Relaxed point defects in BaHgSe2 (Pnma)

Each is one defect in a periodic cell, named by the atoms that it adds and removes. Nearby atoms may have rearranged, and its site needn't be the most stable one. Unless it was free, the lattice is the bulk crystal's, which may come from another functional.

One interstitial Ba atom (Ba17Hg16Se32, charge +1, atomic moments summing to 0.6 μB), loosely relaxed in r2SCAN:
65
Lattice="7.3725 -8.9386 0 7.3725 8.9386 0 0 0 15.6152" pbc="T T T"
Se 5.465 -5.53 0.115
Se 12.873 -1.241 0.131
Se 5.439 -1.137 0.218
Se 5.479 3.295 0.191
Hg 3.181 3.22 1.314
Hg 3.151 -1.102 1.382
Hg 10.786 -1.123 1.511
Hg 10.831 3.32 1.612
Ba 6.977 -7.843 1.863
Ba 6.973 1.091 2.178
Ba 6.973 5.609 2.244
Ba 7.002 -3.429 2.262
Se 9.153 -5.718 3.411
Se 9.134 -1.13 3.36
Se 9.082 3.336 3.37
Se 1.724 -1.021 3.468
Se 5.502 -1.174 4.24
Se 5.414 -5.604 4.275
Se 5.511 3.385 4.267
Se 12.851 -1.143 4.404
Ba 3.238 -3.353 5.419
Ba 10.594 -3.395 5.433
Ba 3.673 1.098 5.488
Ba 10.565 1.117 5.466
Ba 7.449 -7.646 5.617
Hg 7.165 -4.223 5.98
Hg 7.207 -1.182 6.068
Hg 7.09 3.231 6.191
Hg 6.782 7.087 6.542
Se 1.752 -1.044 7.397
Se 9.193 -5.699 7.481
Se 9.229 -1.103 7.544
Se 9.197 3.386 7.535
Se 5.588 1.079 8.037
Se 5.402 -3.392 8.076
Se 12.8 0.97 8.07
Se 5.499 5.378 8.083
Hg 7.681 -7.775 9.249
Hg 7.554 -3.373 9.374
Hg 7.707 0.994 9.367
Hg 7.658 5.297 9.421
Ba 4 -1.148 10.048
Ba 11.443 -1.196 10.12
Ba 3.983 3.224 10.085
Ba 11.452 3.252 10.09
Se 9.247 -3.403 11.184
Se 9.329 1.036 11.247
Se 1.844 1.059 11.222
Se 9.304 5.484 11.256
Se 5.614 1.052 12.038
Se 5.56 -3.402 12.113
Se 5.584 5.501 12.103
Se 12.986 1.053 12.155
Ba 7.761 -5.628 13.247
Ba 7.718 -1.18 13.283
Ba 7.739 3.272 13.311
Ba 7.77 7.748 13.25
Hg 3.971 -3.402 14.035
Hg 11.347 -3.416 14.004
Hg 11.286 1.076 13.963
Hg 4.35 1.04 14.235
Se 1.922 1.072 15.224
Se 9.22 -3.467 15.347
Se 9.198 1.029 15.331
Se 9.207 5.62 15.367

One interstitial Hg atom (Ba16Hg17Se32, charge +2), loosely relaxed in r2SCAN:
65
Lattice="7.3725 -8.9386 0 7.3725 8.9386 0 0 0 15.6152" pbc="T T T"
Se 5.508 -5.676 0.297
Se 5.51 -1.034 0.297
Se 12.955 -0.966 0.331
Se 5.583 3.189 0.329
Hg 10.573 -1.112 1.387
Hg 3.21 3.335 1.396
Hg 3.441 -1.093 1.687
Hg 10.815 3.325 1.691
Ba 6.942 -3.355 2.361
Ba 7.048 -7.772 2.455
Ba 7.05 1.063 2.456
Ba 7.071 5.584 2.595
Se 9.186 -5.544 3.488
Se 9.188 -1.166 3.49
Se 1.797 -1.103 3.543
Se 9.167 3.334 3.542
Se 5.445 -5.589 4.381
Se 5.442 -1.117 4.382
Se 12.835 -1.102 4.415
Se 5.464 3.333 4.414
Ba 10.686 -3.355 5.513
Ba 3.319 1.115 5.549
Ba 10.692 1.118 5.547
Ba 3.353 -3.355 5.644
Hg 7.097 3.348 6.284
Hg 7.098 7.823 6.282
Hg 6.849 -5.651 6.467
Hg 6.865 -1.05 6.451
Se 9.197 -5.582 7.555
Se 1.825 -1.077 7.641
Se 9.199 -1.124 7.556
Se 9.199 3.309 7.642
Se 5.595 -3.356 8.123
Se 5.55 1.084 8.087
Se 12.919 1.148 8.089
Se 5.492 5.585 8.094
Hg 8.15 -3.353 8.752
Hg 7.692 -7.89 9.402
Hg 7.692 1.184 9.404
Hg 7.64 5.585 9.385
Ba 4.097 -1.143 10.121
Ba 11.425 -1.112 10.087
Ba 4.05 3.343 10.085
Ba 11.469 3.375 10.125
Se 9.082 -3.353 11.244
Se 1.938 1.146 11.29
Se 9.311 1.084 11.291
Se 9.251 5.586 11.281
Se 5.594 1.144 12.171
Se 12.966 1.086 12.173
Se 5.491 -3.353 12.287
Se 5.658 5.583 12.26
Ba 7.888 3.262 13.314
Ba 7.886 7.905 13.316
Ba 7.644 -5.592 13.354
Hg 10.739 -3.356 13.364
Ba 7.645 -1.116 13.354
Hg 3.955 1.054 14.039
Hg 11.331 1.177 14.043
Hg 3.812 -3.354 14.111
Hg 5.663 5.581 15.102
Se 9.289 -3.355 15.423
Se 9.238 1.028 15.424
Se 1.865 1.2 15.423
Se 9.061 5.584 15.447

One interstitial Hg atom (Ba16Hg17Se32, charge +1, atomic moments summing to 0.6 μB), loosely relaxed in r2SCAN:
65
Lattice="7.3725 -8.9386 0 7.3725 8.9386 0 0 0 15.6152" pbc="T T T"
Se 5.467 -5.611 0.265
Se 5.467 -1.097 0.264
Se 12.832 -0.929 0.351
Se 5.458 3.159 0.351
Hg 3.244 -1.097 1.504
Hg 10.62 3.33 1.508
Hg 10.623 -1.128 1.57
Hg 3.252 3.36 1.575
Ba 6.842 -3.354 2.343
Ba 6.954 -7.779 2.41
Ba 6.953 1.071 2.409
Ba 6.986 5.586 2.673
Se 9.058 -5.534 3.516
Se 9.06 -1.174 3.514
Se 1.743 -1.083 3.521
Se 9.115 3.314 3.52
Se 5.366 -5.597 4.397
Se 5.366 -1.11 4.398
Se 12.746 -1.089 4.437
Se 5.373 3.32 4.437
Ba 3.261 -3.353 5.593
Ba 10.586 -3.353 5.566
Ba 3.214 1.12 5.582
Ba 10.587 1.111 5.582
Hg 6.961 -5.591 6.317
Hg 6.967 -1.114 6.312
Hg 7.006 3.325 6.325
Hg 7.007 7.845 6.324
Se 9.135 -5.56 7.624
Se 1.786 -1.117 7.634
Se 9.136 -1.148 7.623
Se 9.159 3.349 7.635
Se 5.536 -3.355 8.05
Se 5.546 5.584 8.045
Se 5.554 1.095 8.052
Se 12.927 1.136 8.053
Hg 7.812 -3.355 9.209
Hg 7.713 5.583 9.345
Hg 7.699 -7.814 9.378
Hg 7.698 1.104 9.378
Ba 4.118 -1.128 10.106
Ba 11.506 -1.113 10.062
Ba 4.132 3.343 10.063
Ba 11.491 3.358 10.106
Se 9.337 -3.354 11.24
Se 9.35 1.058 11.245
Se 1.977 1.171 11.246
Se 9.302 5.583 11.276
Se 5.654 -3.354 12.112
Se 5.623 1.142 12.171
Se 12.995 1.087 12.172
Se 5.602 5.584 12.212
Ba 7.938 3.251 13.246
Ba 7.938 7.916 13.245
Ba 7.714 -5.596 13.326
Ba 7.714 -1.112 13.326
Hg 10.95 -3.355 13.686
Hg 4.009 1.103 14.079
Hg 11.382 1.124 14.08
Hg 4.233 -3.355 14.215
Hg 6.347 5.584 15.088
Se 9.166 -3.355 15.411
Se 1.861 1.129 15.413
Se 9.234 1.099 15.413
Se 9.297 5.584 15.403

Se in place of one Ba atom (Ba15Hg16Se33, charge +2), loosely relaxed in r2SCAN:
64
Lattice="7.3725 -8.9386 0 7.3725 8.9386 0 0 0 15.6152" pbc="T T T"
Se 5.57 -5.614 0.241
Se 5.476 3.342 0.158
Se 12.944 -1.246 0.272
Se 5.788 -0.762 0.807
Hg 10.441 -0.937 0.868
Hg 3.046 -1.044 1.35
Hg 10.844 3.321 1.644
Hg 3.531 3.237 1.705
Ba 7.085 -3.538 2.238
Ba 6.889 -7.96 2.33
Ba 6.908 5.432 2.361
Se 6.873 0.072 2.8
Se 9.074 -0.919 3.224
Se 9.119 3.258 3.421
Se 9.167 -5.691 3.473
Se 1.748 -1.171 3.554
Se 12.54 -1.196 4.209
Se 5.461 -5.579 4.353
Se 5.695 -1.183 4.448
Se 5.393 3.263 4.418
Ba 3.138 -3.451 5.481
Ba 3.223 1.058 5.548
Ba 10.632 1.154 5.525
Ba 10.651 -3.455 5.638
Hg 7.09 -5.673 6.224
Hg 7.116 3.361 6.171
Hg 6.635 7.777 6.331
Hg 6.91 -1.022 6.822
Se 1.616 -1.175 7.483
Se 9.354 -1.1 7.529
Se 9.168 -5.664 7.631
Se 9.171 3.363 7.61
Se 5.572 -3.238 7.93
Se 5.554 1.081 8.046
Se 12.951 1.105 8.006
Se 5.551 5.615 8.071
Hg 7.782 -7.908 9.28
Hg 7.721 -3.414 9.31
Hg 7.739 1.263 9.342
Hg 7.78 5.656 9.298
Ba 4.055 -1.11 10.115
Ba 11.484 -1.094 10.106
Ba 4.1 3.389 10.117
Ba 11.53 3.39 10.054
Se 9.301 -3.35 11.233
Se 9.339 1.215 11.248
Se 1.945 1.117 11.272
Se 9.351 5.586 11.266
Se 13.059 1.21 12.111
Se 5.593 5.593 12.113
Se 5.71 -3.293 12.193
Se 5.669 1.11 12.176
Ba 7.841 -5.545 13.348
Ba 7.919 -1.058 13.287
Ba 7.752 3.428 13.294
Ba 7.728 7.823 13.288
Hg 3.975 -3.38 13.935
Hg 11.352 1.292 13.902
Hg 4.005 1.22 14.001
Hg 11.681 -3.517 14.318
Se 9.296 1.245 15.339
Se 9.276 -3.249 15.359
Se 1.953 1.038 15.422
Se 9.392 5.744 15.455

Se in place of one Ba atom (Ba15Hg16Se33, charge -2), loosely relaxed in r2SCAN:
64
Lattice="7.3725 -8.9386 0 7.3725 8.9386 0 0 0 15.6152" pbc="T T T"
Se 5.412 3.408 0.191
Se 5.575 -5.508 0.284
Se 12.988 -1.174 0.284
Se 6.881 -0.202 0.714
Hg 10.749 -1.156 1.519
Hg 10.772 3.316 1.61
Hg 3.151 -1.156 1.728
Hg 3.388 3.375 1.656
Ba 7.021 -3.106 2.214
Ba 6.918 -7.787 2.327
Ba 6.948 5.44 2.345
Se 9.096 -5.552 3.497
Se 9.259 -1.154 3.53
Se 9.181 3.404 3.529
Se 1.602 -1.109 3.642
Se 5.458 -5.561 4.403
Se 5.363 -1.18 4.38
Se 12.808 -1.1 4.457
Se 5.386 3.451 4.454
Ba 3.363 1.133 5.522
Ba 10.608 1.139 5.492
Ba 3.291 -3.365 5.599
Ba 10.643 -3.312 5.608
Hg 7.085 -1.122 6.144
Hg 7.124 3.416 6.196
Hg 7.108 -5.609 6.253
Hg 7.097 7.858 6.304
Se 9.212 -5.607 7.63
Se 1.858 -1.076 7.648
Se 9.129 -1.051 7.612
Se 9.174 3.326 7.639
Se 5.537 -3.369 8.106
Se 5.516 1.117 8.103
Se 12.912 1.137 8.081
Se 5.54 5.65 8.126
Hg 7.724 1.134 9.33
Hg 7.731 -7.81 9.353
Hg 7.686 -3.352 9.404
Hg 7.678 5.622 9.441
Ba 4.134 -1.113 10.141
Ba 11.479 -1.079 10.138
Ba 4.141 3.366 10.125
Ba 11.504 3.357 10.123
Se 9.347 -3.337 11.259
Se 1.986 1.133 11.27
Se 9.305 1.172 11.286
Se 9.347 5.576 11.293
Se 13.124 1.141 12.09
Se 5.659 5.615 12.135
Se 5.64 -3.386 12.201
Se 5.598 1.122 12.24
Ba 7.836 -5.535 13.356
Ba 7.924 -1.05 13.389
Ba 7.751 3.317 13.419
Ba 7.806 7.826 13.355
Hg 11.548 1.187 14.014
Hg 3.958 -3.65 14.05
Hg 3.882 1.181 14.068
Hg 11.631 -3.488 14.253
Se 9.313 -3.319 15.35
Se 1.741 1.177 15.408
Se 9.511 1.223 15.423
Se 9.19 5.563 15.375
Se 4.921 -1.28 15.6

Se in place of one Ba atom (Ba15Hg16Se33, charge -4), loosely relaxed in r2SCAN:
64
Lattice="7.3725 -8.9386 0 7.3725 8.9386 0 0 0 15.6152" pbc="T T T"
Se 5.363 -1.225 0.115
Se 5.612 -5.52 0.31
Se 8.691 1.191 0.313
Se 12.988 -1.277 0.412
Hg 10.585 2.976 1.199
Hg 10.547 -0.923 1.312
Hg 3.393 3.383 1.578
Hg 3.431 -1.103 1.684
Se 7.066 1.663 1.953
Ba 7.1 5.127 2.181
Ba 6.957 -7.857 2.262
Ba 7.003 -3.195 2.312
Se 9.155 -5.605 3.456
Se 9.31 -1.256 3.545
Se 1.733 -1.148 3.476
Se 9.59 3.592 3.54
Se 5.565 -5.591 4.433
Se 5.399 -1.172 4.415
Se 12.905 -1.139 4.385
Se 5.378 3.368 4.393
Ba 10.669 1.112 5.389
Ba 3.331 1.096 5.519
Ba 3.392 -3.34 5.634
Ba 10.73 -3.327 5.556
Hg 7.291 3.359 5.94
Hg 7.215 -1.117 6.077
Hg 7.236 -5.677 6.258
Hg 7.142 7.881 6.274
Se 9.208 3.286 7.549
Se 9.336 -5.563 7.608
Se 1.888 -1.12 7.619
Se 9.219 -1.057 7.579
Se 12.928 1.129 8.017
Se 5.535 -3.394 8.12
Se 5.441 1.11 8.069
Se 5.519 5.654 8.092
Hg 7.67 1.192 9.226
Hg 7.688 -3.365 9.388
Hg 7.664 5.599 9.378
Hg 7.491 -7.797 9.638
Ba 4.118 -1.125 10.118
Ba 4.143 3.378 10.102
Ba 11.489 -1.046 10.157
Ba 11.497 3.323 10.159
Se 9.338 -3.324 11.25
Se 9.215 1.148 11.207
Se 2.027 1.137 11.255
Se 9.309 5.568 11.251
Se 5.601 -3.351 12.144
Se 13.044 1.175 12.056
Se 5.608 5.677 12.122
Se 5.595 1.118 12.195
Ba 7.722 -5.59 13.344
Ba 7.763 -1.078 13.338
Ba 7.776 3.351 13.328
Ba 7.717 7.865 13.366
Hg 10.974 0.175 13.852
Hg 11.347 -3.231 14.122
Hg 3.984 1.128 14.132
Hg 4.24 -3.324 14.343
Se 9.047 -3.235 15.338
Se 9.173 5.505 15.26
Se 1.784 1.116 15.379
Se 5.13 3.619 15.427

Se in place of one Ba atom (Ba15Hg16Se33, charge +1, atomic moments summing to 0.6 μB), loosely relaxed in r2SCAN:
64
Lattice="7.3725 -8.9386 0 7.3725 8.9386 0 0 0 15.6152" pbc="T T T"
Se 5.457 3.353 0.15
Se 5.538 -5.611 0.233
Se 12.932 -1.239 0.263
Se 5.525 -0.904 0.551
Hg 10.483 -0.991 1.081
Hg 3.055 -1.112 1.391
Hg 10.821 3.346 1.638
Hg 3.525 3.239 1.704
Ba 7.097 -3.504 2.193
Ba 6.906 -7.939 2.298
Ba 6.92 5.443 2.347
Se 6.992 -0.159 2.6
Se 9.285 -1.038 3.423
Se 9.136 3.306 3.448
Se 9.157 -5.68 3.462
Se 1.713 -1.167 3.543
Se 5.488 -5.566 4.34
Se 5.681 -1.16 4.306
Se 12.636 -1.156 4.277
Se 5.381 3.358 4.432
Ba 3.187 -3.419 5.463
Ba 3.274 1.089 5.497
Ba 10.649 1.18 5.526
Ba 10.635 -3.395 5.621
Hg 7.113 -5.661 6.215
Hg 7.129 3.41 6.158
Hg 6.775 7.795 6.332
Hg 6.902 -1.026 6.665
Se 1.713 -1.142 7.506
Se 9.296 -1.05 7.549
Se 9.197 -5.65 7.611
Se 9.184 3.396 7.599
Se 5.583 -3.224 7.938
Se 5.566 1.07 8.024
Se 12.95 1.128 8.022
Se 5.551 5.647 8.078
Hg 7.772 -7.868 9.295
Hg 7.707 -3.377 9.333
Hg 7.742 1.235 9.33
Hg 7.763 5.648 9.319
Ba 4.06 -1.095 10.12
Ba 11.472 -1.084 10.118
Ba 4.109 3.387 10.112
Ba 11.516 3.394 10.069
Se 9.294 -3.346 11.247
Se 1.941 1.133 11.273
Se 9.321 1.212 11.262
Se 9.347 5.591 11.267
Se 13.026 1.201 12.141
Se 5.594 5.588 12.116
Se 5.674 -3.304 12.213
Se 5.635 1.12 12.189
Ba 7.856 -1.061 13.331
Ba 7.754 3.403 13.323
Ba 7.729 7.826 13.291
Ba 7.837 -5.552 13.365
Hg 3.953 -3.386 13.986
Hg 11.338 1.221 13.963
Hg 4.001 1.205 14.065
Hg 11.669 -3.486 14.318
Se 9.27 -3.247 15.352
Se 1.873 1.054 15.399
Se 9.284 1.172 15.407
Se 9.279 5.675 15.406

Se in place of one Ba atom (Ba15Hg16Se33, charge -1, atomic moments summing to 0.6 μB), loosely relaxed in r2SCAN:
64
Lattice="7.3725 -8.9386 0 7.3725 8.9386 0 0 0 15.6152" pbc="T T T"
Se 5.212 -1.269 0.223
Se 13.004 -1.168 0.238
Se 5.444 3.402 0.17
Se 5.558 -5.556 0.266
Se 7.097 -0.186 1.115
Hg 10.781 -1.168 1.446
Hg 3.088 -1.001 1.611
Hg 10.791 3.364 1.633
Hg 3.463 3.359 1.685
Ba 6.913 -7.829 2.336
Ba 7.024 -3.334 2.315
Ba 6.95 5.454 2.345
Se 9.175 -1.074 3.364
Se 9.137 -5.61 3.494
Se 9.166 3.406 3.513
Se 1.613 -1.103 3.615
Se 5.452 -5.598 4.415
Se 5.39 -1.232 4.371
Se 12.717 -1.113 4.371
Se 5.377 3.459 4.454
Ba 3.375 1.096 5.518
Ba 10.569 1.151 5.485
Ba 3.264 -3.36 5.591
Ba 10.597 -3.328 5.586
Hg 7.069 -1.147 6.174
Hg 7.106 3.421 6.207
Hg 7.09 -5.625 6.285
Hg 6.934 7.843 6.319
Se 9.219 -5.611 7.626
Se 1.76 -1.087 7.61
Se 9.146 -1.056 7.591
Se 9.162 3.326 7.645
Se 5.539 -3.387 8.102
Se 5.52 1.117 8.092
Se 12.918 1.116 8.057
Se 5.529 5.667 8.097
Hg 7.754 -7.836 9.323
Hg 7.718 1.124 9.339
Hg 7.68 -3.352 9.415
Hg 7.7 5.642 9.383
Ba 4.137 -1.11 10.118
Ba 11.455 -1.083 10.133
Ba 11.495 3.344 10.115
Ba 4.132 3.378 10.108
Se 9.322 -3.324 11.289
Se 1.988 1.133 11.264
Se 9.28 1.149 11.309
Se 9.348 5.588 11.267
Se 13.102 1.147 12.091
Se 5.647 5.611 12.12
Se 5.662 -3.348 12.216
Se 5.631 1.115 12.259
Ba 7.801 7.83 13.304
Ba 7.83 -5.551 13.357
Ba 7.771 3.383 13.375
Ba 7.885 -1.062 13.488
Hg 3.953 -3.523 14.014
Hg 3.905 1.226 14.043
Hg 11.504 1.193 13.999
Hg 11.583 -3.509 14.201
Se 9.31 -3.347 15.378
Se 1.802 1.116 15.409
Se 9.453 1.298 15.415
Se 9.254 5.655 15.4

Se in place of one Ba atom (Ba15Hg16Se33, charge -5, atomic moments summing to 0.6 μB), loosely relaxed in r2SCAN:
64
Lattice="7.3725 -8.9386 0 7.3725 8.9386 0 0 0 15.6152" pbc="T T T"
Se 4.997 3.567 0.019
Se 5.369 -1.171 0.129
Se 5.653 -5.437 0.272
Se 13.132 -1.296 0.326
Se 7.066 2.311 0.731
Hg 3.266 -1.232 1.524
Hg 2.96 3.486 1.506
Hg 10.946 2.918 1.723
Hg 10.947 0.121 1.932
Ba 7.064 5.281 2.16
Ba 6.882 -7.878 2.275
Ba 7.005 -3.17 2.306
Se 1.714 -1.161 3.473
Se 8.982 -5.63 3.588
Se 9.269 -1.376 3.604
Se 9.296 3.49 3.593
Se 5.337 -1.189 4.388
Se 5.356 3.382 4.369
Se 5.465 -5.597 4.486
Se 12.895 -1.2 4.461
Ba 10.613 1.049 5.36
Ba 3.327 1.096 5.483
Ba 3.312 -3.368 5.606
Ba 10.688 -3.382 5.589
Hg 7.317 -1.19 5.878
Hg 7.125 3.36 6.087
Hg 7.124 -5.628 6.334
Hg 7.164 7.778 6.309
Se 9.276 -5.63 7.632
Se 1.918 -1.112 7.635
Se 9.148 -1.09 7.625
Se 9.151 3.281 7.57
Se 5.511 -3.434 8.112
Se 5.43 1.13 8.092
Se 12.91 1.077 8.06
Se 5.525 5.61 8.138
Hg 7.686 1.097 9.221
Hg 7.691 -3.35 9.354
Hg 7.582 -7.839 9.523
Hg 7.642 5.55 9.462
Ba 4.148 -1.148 10.123
Ba 11.466 3.294 10.15
Ba 11.486 -1.113 10.207
Ba 4.156 3.348 10.167
Se 9.335 -3.378 11.232
Se 9.235 1.101 11.206
Se 2.01 1.092 11.252
Se 9.351 5.57 11.261
Se 5.595 -3.415 12.106
Se 13.029 1.127 12.083
Se 5.603 1.095 12.212
Se 5.566 5.59 12.221
Ba 7.747 -5.632 13.301
Ba 7.778 -1.17 13.313
Ba 7.826 3.338 13.405
Ba 7.754 7.795 13.361
Hg 11.21 0.091 13.83
Hg 4.019 1.056 14.182
Hg 11.42 -2.813 14.323
Hg 4.325 -3.419 14.363
Se 9.066 -3.442 15.308
Se 9.111 1.013 15.256
Se 9.266 5.629 15.276
Se 1.761 1.09 15.375

Se in place of one Hg atom (Ba16Hg15Se33, charge +2), relaxed in r2SCAN:
64
Lattice="7.3725 -8.9386 0 7.3725 8.9386 0 0 0 15.6152" pbc="T T T"
Se 5.529 -5.586 0.23
Se 12.856 -1.169 0.244
Se 5.487 -1.062 0.242
Se 5.22 3.37 0.512
Se 2.852 3.36 0.872
Hg 10.765 3.354 1.564
Hg 3.428 -1.195 1.676
Hg 10.804 -1.035 1.687
Ba 6.895 -7.85 2.303
Ba 6.883 -3.317 2.306
Ba 6.974 1.1 2.396
Ba 6.981 5.611 2.402
Se 9.353 -5.572 3.087
Se 1.748 -1.085 3.496
Se 9.114 -1.143 3.496
Se 9.146 3.353 3.459
Se 5.518 -5.586 4.326
Se 5.445 -1.137 4.38
Se 12.819 -1.092 4.377
Se 5.411 3.354 4.353
Ba 3.287 -3.371 5.558
Ba 10.708 -3.308 5.584
Ba 3.335 1.08 5.586
Ba 10.657 1.139 5.557
Hg 7.022 -5.581 6.329
Hg 7.033 -1.141 6.314
Hg 6.983 3.353 6.295
Hg 7.031 7.845 6.315
Se 9.246 -5.582 7.53
Se 1.828 -1.129 7.603
Se 9.2 -1.103 7.606
Se 9.165 3.353 7.582
Se 5.62 -3.376 8.026
Se 5.568 1.117 8.045
Se 12.986 1.138 8.022
Se 5.569 5.589 8.045
Hg 7.751 1.129 9.311
Hg 7.754 5.574 9.31
Hg 7.753 -7.838 9.357
Hg 7.757 -3.334 9.367
Ba 4.117 -1.122 10.064
Ba 11.485 -1.113 10.065
Ba 11.488 3.349 10.066
Ba 4.09 3.351 10.074
Se 9.33 1.12 11.249
Se 9.337 5.58 11.244
Se 9.334 -3.347 11.304
Se 1.959 1.112 11.291
Se 5.599 -3.336 12.19
Se 5.642 1.135 12.165
Se 12.969 1.095 12.186
Se 5.646 5.567 12.151
Ba 7.719 -5.594 13.238
Ba 7.775 7.775 13.243
Ba 7.767 -1.076 13.253
Ba 7.865 3.351 13.276
Hg 3.935 -3.375 14.045
Hg 11.308 1.138 14.044
Hg 11.495 -3.09 14.093
Hg 4.08 0.862 14.076
Se 9.281 -3.313 15.403
Se 1.875 1.044 15.382
Se 9.186 1.082 15.4
Se 9.185 5.61 15.4

Se in place of one Hg atom (Ba16Hg15Se33, charge +1, atomic moments summing to 0.6 μB), loosely relaxed in r2SCAN:
64
Lattice="7.3725 -8.9386 0 7.3725 8.9386 0 0 0 15.6152" pbc="T T T"
Se 5.521 -5.595 0.232
Se 12.852 -1.195 0.241
Se 5.503 -1.081 0.239
Se 5.396 3.281 0.477
Se 10.434 -5.212 1.148
Hg 10.75 3.342 1.549
Hg 3.379 -1.141 1.582
Hg 10.784 -1.043 1.65
Ba 6.991 -7.849 2.237
Ba 6.929 -3.336 2.279
Ba 6.991 1.072 2.383
Ba 6.993 5.587 2.358
Se 9.358 -5.577 3.291
Se 1.767 -1.108 3.477
Se 9.127 -1.148 3.491
Se 9.154 3.335 3.466
Se 5.525 -5.607 4.308
Se 12.831 -1.107 4.349
Se 5.441 -1.145 4.378
Se 5.437 3.343 4.375
Ba 3.293 -3.383 5.533
Ba 10.671 1.116 5.53
Ba 10.7 -3.324 5.568
Ba 3.318 1.084 5.572
Hg 7.047 -5.587 6.294
Hg 7.042 -1.132 6.298
Hg 7.033 3.343 6.291
Hg 7.046 7.82 6.282
Se 9.234 -5.588 7.554
Se 1.834 -1.149 7.586
Se 9.203 -1.104 7.6
Se 9.198 3.336 7.586
Se 5.592 -3.38 8.022
Se 12.949 1.122 8.012
Se 5.567 5.589 8.049
Se 5.557 1.107 8.052
Hg 7.722 -7.839 9.331
Hg 7.733 1.119 9.329
Hg 7.737 5.577 9.334
Hg 7.729 -3.347 9.36
Ba 4.107 -1.129 10.086
Ba 11.474 -1.117 10.087
Ba 11.484 3.341 10.08
Ba 4.09 3.351 10.094
Se 9.316 -3.346 11.283
Se 1.937 1.101 11.25
Se 9.308 1.124 11.268
Se 9.325 5.565 11.261
Se 5.611 -3.357 12.17
Se 12.979 1.099 12.168
Se 5.596 1.154 12.205
Se 5.62 5.571 12.177
Ba 7.758 -5.612 13.293
Ba 7.726 -1.071 13.271
Ba 7.808 3.355 13.322
Ba 7.778 7.786 13.283
Hg 3.97 -3.375 14.044
Hg 11.321 1.134 14.026
Hg 11.411 -3.157 14.088
Hg 3.967 1.042 14.087
Se 9.161 -3.261 15.307
Se 1.777 1.033 15.322
Se 9.211 1.091 15.391
Se 9.221 5.573 15.396

Ba in place of one Se atom (Ba17Hg16Se31, charge +2), loosely relaxed in r2SCAN:
64
Lattice="7.3725 -8.9386 0 7.3725 8.9386 0 0 0 15.6152" pbc="T T T"
Se 12.788 -1.41 0.041
Se 5.41 -5.461 0.169
Se 5.487 -1.066 0.187
Se 5.368 3.373 0.307
Hg 10.571 -1.196 1.296
Hg 3.277 -0.965 1.42
Hg 10.533 3.426 1.389
Ba 13.868 0.899 1.703
Hg 10.198 -5.074 1.825
Ba 7.029 -3.267 2.052
Ba 6.903 1.133 2.247
Ba 6.911 5.53 2.267
Se 9.205 -1.124 3.416
Se 1.782 -0.925 3.45
Se 9.078 3.353 3.458
Se 5.833 -5.595 4.219
Ba 8.774 -6.734 4.28
Se 5.6 -1.275 4.313
Se 12.922 -1.048 4.305
Se 5.186 3.189 4.357
Ba 3.313 -3.438 5.326
Ba 10.74 1.194 5.35
Ba 10.853 -3.21 5.576
Hg 7.332 -1.18 6.09
Ba 3.978 0.7 6.132
Hg 7.215 7.795 6.151
Hg 6.743 3.296 6.424
Hg 6.662 -5.404 6.759
Se 9.29 -5.698 7.18
Se 9.155 3.341 7.434
Se 9.366 -0.982 7.516
Se 1.888 -1.333 7.578
Se 5.496 -3.315 8.015
Se 12.908 1.214 7.986
Se 5.627 5.583 8.02
Se 5.845 1.147 8.411
Hg 8.33 1.248 9.11
Hg 7.784 5.566 9.342
Hg 7.601 -7.829 9.399
Hg 7.552 -3.237 9.453
Ba 4.095 3.394 10.08
Ba 11.511 -1.083 10.158
Ba 11.431 3.362 10.171
Ba 4.088 -1.089 10.259
Se 9.296 -3.288 11.172
Se 1.923 1.151 11.185
Se 9.32 5.569 11.304
Se 9.386 1.151 11.408
Se 5.58 5.568 12.094
Se 5.64 -3.338 12.151
Se 5.474 1.202 12.218
Se 13.091 1.154 12.173
Ba 7.713 -1.012 13.239
Ba 7.828 -5.544 13.317
Ba 7.806 7.808 13.283
Ba 7.664 3.38 13.381
Hg 11.343 1.174 13.938
Hg 4.05 -3.289 14.095
Hg 11.513 -3.636 14.169
Hg 4.082 1.403 14.327
Se 9.182 -3.188 15.194
Se 1.754 1.138 15.437
Se 9.299 1.146 15.401
Se 9.252 5.642 15.414

Ba in place of one Se atom (Ba17Hg16Se31, charge +4), relaxed in r2SCAN:
64
Lattice="7.3725 -8.9386 0 7.3725 8.9386 0 0 0 15.6152" pbc="T T T"
Se 5.344 -5.556 0.07
Se 12.754 -1.455 0.162
Se 5.376 -0.811 0.182
Hg 3.396 3.366 0.271
Se 5.862 3.331 0.483
Hg 10.479 3.372 1.357
Hg 10.747 -1.517 1.665
Hg 3.391 -0.607 1.694
Ba 6.476 -3.183 1.936
Ba 13.781 0.958 1.89
Ba 7.031 5.613 2.435
Ba 7.043 1.07 2.457
Se 9.093 -1.801 3.491
Se 1.712 -0.224 3.481
Se 9.18 3.354 3.544
Ba 9.212 -5.668 3.731
Se 5.891 -5.596 4.145
Se 5.166 3.335 4.331
Se 5.493 -1.235 4.374
Se 12.889 -1.023 4.359
Ba 3.401 -3.493 5.527
Ba 10.727 1.179 5.492
Ba 11.029 -3.065 5.957
Ba 3.681 0.801 6.012
Hg 7.188 -1.219 6.205
Hg 7.219 7.895 6.176
Hg 6.601 3.342 6.52
Hg 6.72 -5.595 6.64
Se 9.302 -5.603 6.991
Se 9.069 3.329 7.505
Se 1.868 -1.349 7.611
Se 9.228 -0.942 7.623
Se 5.559 -3.435 8.023
Se 12.913 1.186 8.005
Se 5.742 1.13 8.22
Se 5.72 5.562 8.187
Hg 8.06 1.212 9.28
Hg 8.011 5.491 9.292
Hg 7.592 -7.884 9.425
Hg 7.605 -3.295 9.448
Ba 4.097 3.352 10.061
Ba 4.101 -1.138 10.157
Ba 11.477 -1.1 10.151
Ba 11.39 3.347 10.202
Se 9.314 -3.336 11.214
Se 1.93 1.105 11.191
Se 9.354 1.12 11.426
Se 9.347 5.574 11.407
Se 5.6 1.141 12.12
Se 5.603 5.561 12.115
Se 5.622 -3.265 12.197
Se 13.01 1.04 12.192
Ba 7.679 -5.578 13.166
Ba 7.749 -1.038 13.308
Ba 7.759 7.747 13.297
Ba 7.787 3.356 13.437
Hg 11.28 -3.175 13.905
Hg 3.904 0.949 13.907
Hg 11.33 1.035 14.038
Hg 3.957 -3.241 14.064
Se 9.161 -3.486 15.377
Se 1.781 1.27 15.359
Se 9.293 1.027 15.514
Se 9.274 5.7 15.519
